Relaxed surfaces of InBiTa2O8 (P2/c)

Miller indices refer to the conventional cell with roughly a = 10.2 Å, b = 5.7 Å, c = 5.3 Å, beta = 92.0°. A slab's termination, or an adsorbate's site, needn't be the most stable one. Unless it was free, the lattice is the bulk crystal's, which may come from another functional.

A (100) slab (4 Bi, 4 In, 32 O and 8 Ta atoms), relaxed in r2SCAN+rVV10:
48
Lattice="5.2614 0 0 0 5.7235 0 0 0 34.978" pbc="T T F"
Bi 4.192 1.885 7.793
O 3.404 3.533 8.704
O 0.698 2.153 8.805
O 0.325 5.249 9.007
O 3.09 0.648 9.057
Ta 4.068 4.727 10.01
Ta 1.341 0.922 10.121
O 2.331 5.096 11.022
O 4.975 0.594 11.172
O 2.134 2.163 11.329
O 4.79 3.543 11.294
In 3.937 1.885 12.485
In 1.32 3.865 12.451
O 0.475 2.179 13.639
O 3.106 3.58 13.617
O 2.968 0.635 13.882
O 0.351 5.095 13.878
Ta 1.282 1.013 14.887
Ta 3.92 4.721 14.893
O 5.03 0.411 16.002
O 2.404 5.316 16.008
O 1.809 2.286 16.186
O 4.438 3.435 16.173
Bi 3.611 1.621 17.494
Bi 0.992 4.102 17.484
O 0.165 2.288 18.805
O 2.793 3.438 18.792
O 2.199 0.408 18.97
O 4.834 5.312 18.976
Ta 0.683 1.003 20.085
Ta 3.321 4.71 20.091
O 4.252 0.628 21.1
O 1.634 5.088 21.096
O 4.128 3.544 21.339
O 1.496 2.143 21.361
In 3.282 1.859 22.527
In 0.666 3.838 22.493
O 2.469 3.561 23.649
O 5.074 2.18 23.684
O 4.889 5.129 23.806
O 2.271 0.627 23.956
Ta 3.262 4.802 24.857
Ta 0.535 0.996 24.967
O 1.513 5.076 25.921
O 4.278 0.474 25.971
O 3.905 3.57 26.173
O 1.198 2.19 26.274
Bi 0.41 3.838 27.185

A (21-1) slab (8 Bi, 8 In, 64 O and 16 Ta atoms), relaxed in r2SCAN+rVV10:
96
Lattice="7.7743 0 0 1.0988 12.3902 0 0 0 26.8945" pbc="T T F"
O 4.82 7.821 7.306
O 2.619 9.693 7.52
O 7.084 1.209 7.834
O 5.835 3.634 7.89
O 2.996 3.942 8.004
O 7.597 10.467 7.963
O 8.316 7.681 8.434
Ta 4.29 9.157 8.426
O 4.826 11.046 8.489
In 6.703 12.241 8.505
O 4.084 1.369 8.607
O 8.179 4.634 8.602
Bi 2.131 5.868 8.609
Bi 6.321 6.494 8.659
Ta 1.155 9.472 8.739
Ta 7.461 2.773 8.767
Ta 4.355 3.257 9.001
In 2.357 0.178 9.141
O 1.292 1.984 9.549
O 5.701 8.343 9.661
O 2.961 8.552 9.672
O 1.851 11.34 9.711
O 4.689 5.213 9.808
O 6.217 2.627 10.159
O 6.859 12.045 10.613
O 8.351 9.489 10.672
O 2.235 5.84 10.796
O 3.557 3.278 10.892
O 7.293 6.264 10.943
O 3.012 0.303 11.167
Ta 8.708 11.396 11.492
In 1.982 2.114 11.696
Ta 4.091 5.137 11.7
Bi 6.57 8.399 11.685
O 4.861 10.007 11.731
O 0.18 0.831 11.903
O 0.504 3.671 11.856
O 4.621 6.919 11.999
Bi 2.987 8.549 11.99
Ta 0.773 5.523 12.133
Ta 5.503 11.753 12.071
In 6.511 2.391 12.207
O 5.481 4.252 12.624
O 2.218 10.638 12.647
O 7.253 10.917 12.738
O 1.114 7.437 12.94
O 4.955 1.218 12.959
O 2.64 4.969 13.068
O 2.227 1.841 13.826
O 7.686 5.593 13.936
O 4.851 11.764 13.955
O 6.487 8.284 14.156
O 3.748 8.563 14.248
O 7.16 2.559 14.27
In 6.13 4.42 14.687
Ta 4.094 1.288 14.761
Ta 8.237 7.448 14.824
Bi 2.979 10.652 14.904
O 1.345 12.282 14.895
O 4.362 3.14 15.039
O 4.686 5.98 14.991
Ta 0.775 1.673 15.195
In 2.884 4.696 15.199
O 1.105 9.193 15.163
Bi 7.17 10.802 15.21
Ta 5.032 7.805 15.402
O 1.854 6.508 15.727
O 5.348 0.547 15.952
O 1.309 3.532 16.002
O 2.632 0.971 16.098
O 5.389 9.711 16.222
O 6.881 7.155 16.282
O 6.424 4.184 16.735
O 0.177 1.597 17.087
O 4.114 7.861 17.183
O 3.004 10.649 17.222
O 8.038 10.858 17.234
O 3.574 4.826 17.346
In 2.509 6.632 17.754
Ta 0.512 3.553 17.893
Ta 5.18 4.038 18.128
Bi 6.32 0.317 18.236
Ta 4.811 9.729 18.156
Bi 2.735 0.943 18.286
O 4.462 2.176 18.292
O 0.783 5.442 18.287
In 7.037 6.96 18.39
O 1.139 8.155 18.406
Ta 1.676 10.044 18.469
O 5.424 11.52 18.461
O 1.87 2.869 18.89
O 6.142 8.734 18.932
O 6.806 3.177 19.005
O 5.557 5.602 19.06
O 3.346 9.508 19.374
O 1.145 11.38 19.588
